Relaxed structures from a DFT study of gaseous InMe(AsH3); name: (arsine)(methyl)indium

They can include metastable forms and fragments. An ion may have rearranged or come apart. Learned potentials proposed many of the starting structures.

The neutral form of InMe(AsH3) (1 As, 1 C, 6 H and 1 In atoms, singlet), relaxed in ωB97X-D3(BJ):
9
pbc="F F F"
In 1.177 -1.512 1.373
C -0.965 -0.939 0.979
H -1.165 0.117 1.195
H -1.629 -1.533 1.618
H -1.264 -1.125 -0.06
As 1.186 0.832 -0.908
H 2.075 1.671 -1.8
H 0.383 2.005 -0.396
H 0.203 0.485 -2.001

The cation of InMe(AsH3) (1 As, 1 C, 6 H and 1 In atoms, charge +1, doublet), relaxed in ωB97X-D3(BJ):
9
pbc="F F F"
In 1.218 -0.707 -0.631
C -0.184 0.088 -2.109
H 0.193 -0.138 -3.104
H -0.239 1.163 -1.932
H -1.14 -0.4 -1.919
As 0.191 -0.094 1.937
H -1.101 0.643 2.125
H -0.035 -1.276 2.829
H 1.099 0.72 2.806

The anion of InMe(AsH3) (1 As, 1 C, 6 H and 1 In atoms, charge -1, doublet), relaxed in ωB97X-D3(BJ):
9
pbc="F F F"
In 1.648 -0.688 1.16
C 1.432 0.117 -0.994
H 0.911 -0.584 -1.657
H 0.914 1.084 -1.036
H 2.443 0.262 -1.397
As -1.252 -0.285 0.997
H -1.559 1.106 0.469
H -2.1 -0.122 2.249
H -2.437 -0.89 0.21
